Relaxed crystal structures

Na2Ge3As2O12 (R-3), relaxed in r2SCAN:
{"group": "R-3", "cell": {"a": 4.884, "c": 28.074}, "sites": [["Na", "6c", 0, 0, 0.1525], ["Ge", "3a", 0, 0, 0], ["Ge", "6c", 0, 0, 0.261], ["As", "6c", 0, 0, 0.4109], ["O", "18f", 0.3249, 0.9887, 0.0379], ["O", "18f", 0.6069, 0.9993, 0.1103]]}

NaGeAsO5 (C2/c), relaxed in r2SCAN:
{"group": "C2/c", "cell": {"a": 6.454, "b": 8.625, "c": 6.822, "beta": 114}, "sites": [["Na", "4e", 0, 0.167, 0.25], ["As", "4b", 0, 0.5, 0], ["Ge", "4e", 0, 0.1903, 0.75], ["O", "4e", 0, 0.5707, 0.75], ["O", "8f", 0.2026, 0.0641, 0.9279], ["O", "8f", 0.3916, 0.1934, 0.3967]]}

NaGeAsO5 (C2/c), relaxed in PBEsol:
{"group": "C2/c", "cell": {"a": 6.479, "b": 8.663, "c": 6.85, "beta": 114.18}, "sites": [["Na", "4e", 0, 0.1658, 0.25], ["As", "4b", 0, 0.5, 0], ["Ge", "4e", 0, 0.1917, 0.75], ["O", "4e", 0, 0.5725, 0.75], ["O", "8f", 0.2022, 0.065, 0.9301], ["O", "8f", 0.389, 0.1933, 0.3962]]}

NaGeAsO5 (C2/c), relaxed in PBEsol:
{"group": "C2/c", "cell": {"a": 6.596, "b": 8.713, "c": 6.793, "beta": 113.58}, "sites": [["Na", "4e", 0, 0.1703, 0.25], ["Ge", "4b", 0, 0.5, 0], ["As", "4e", 0, 0.1861, 0.75], ["O", "4e", 0, 0.5702, 0.75], ["O", "8f", 0.1908, 0.0674, 0.9284], ["O", "8f", 0.3901, 0.2038, 0.3902]]}

NaGeAsO5 (P1), relaxed in r2SCAN:
{"group": "P1", "cell": {"a": 5.45, "b": 5.396, "c": 6.797, "alpha": 104.16, "beta": 103.84, "gamma": 105.82}, "sites": [["Na", "1a", 0.831, 0.169, 0.25], ["Na", "1a", 0.172, 0.835, 0.7513], ["Ge", "1a", 0.5174, 0.5212, 0.0051], ["As", "1a", 0.482, 0.4882, 0.493], ["As", "1a", 0.8143, 0.1891, 0.7507], ["Ge", "1a", 0.1932, 0.8149, 0.2466], ["O", "1a", 0.4408, 0.5803, 0.7443], ["O", "1a", 0.5659, 0.4285, 0.2556], ["O", "1a", 0.127, 0.2641, 0.9183], ["O", "1a", 0.737, 0.8763, 0.569], ["O", "1a", 0.8726, 0.7445, 0.0759], ["O", "1a", 0.2678, 0.1385, 0.4342], ["O", "1a", 0.1961, 0.5872, 0.3923], ["O", "1a", 0.4153, 0.8138, 0.1026], ["O", "1a", 0.8065, 0.41, 0.6086], ["O", "1a", 0.5977, 0.1965, 0.8925]]}

NaGeAsO5 (Pna21), relaxed in r2SCAN:
{"group": "Pna2_1", "cell": {"a": 12.576, "b": 6.214, "c": 10.348}, "sites": [["Na", "4a", 0.3341, 0.8036, 0.68], ["Na", "4a", 0.0961, 0.6983, 0.8655], ["Ge", "4a", 0.3741, 0.5335, 0.9482], ["Ge", "4a", 0.2309, 0.2789, 0.715], ["As", "4a", 0.4869, 0.3246, 0.6913], ["As", "4a", 0.1867, 0.5399, 0.4546], ["O", "4a", 0.4748, 0.5341, 0.7934], ["O", "4a", 0.4926, 0.4195, 0.5381], ["O", "4a", 0.3756, 0.1735, 0.6977], ["O", "4a", 0.584, 0.1445, 0.7295], ["O", "4a", 0.2383, 0.9905, 0.3377], ["O", "4a", 0.2025, 0.0678, 0.5945], ["O", "4a", 0.1118, 0.3319, 0.405], ["O", "4a", 0.0981, 0.7395, 0.4752], ["O", "4a", 0.2853, 0.5651, 0.3446], ["O", "4a", 0.2548, 0.5005, 0.5926]]}

NaGeAsO5 (Pnma), relaxed in r2SCAN:
{"group": "Pnma", "cell": {"a": 6.934, "b": 6.513, "c": 8.141}, "sites": [["Na", "4b", 0, 0, 0.5], ["Ge", "4c", 0.1463, 0.25, 0.2242], ["As", "4c", 0.8896, 0.25, 0.8951], ["O", "4c", 0.7078, 0.25, 0.0322], ["O", "4c", 0.1026, 0.25, -0.0033], ["O", "8d", 0.8668, 0.049, 0.7662], ["O", "4c", 0.4023, 0.25, 0.1849]]}
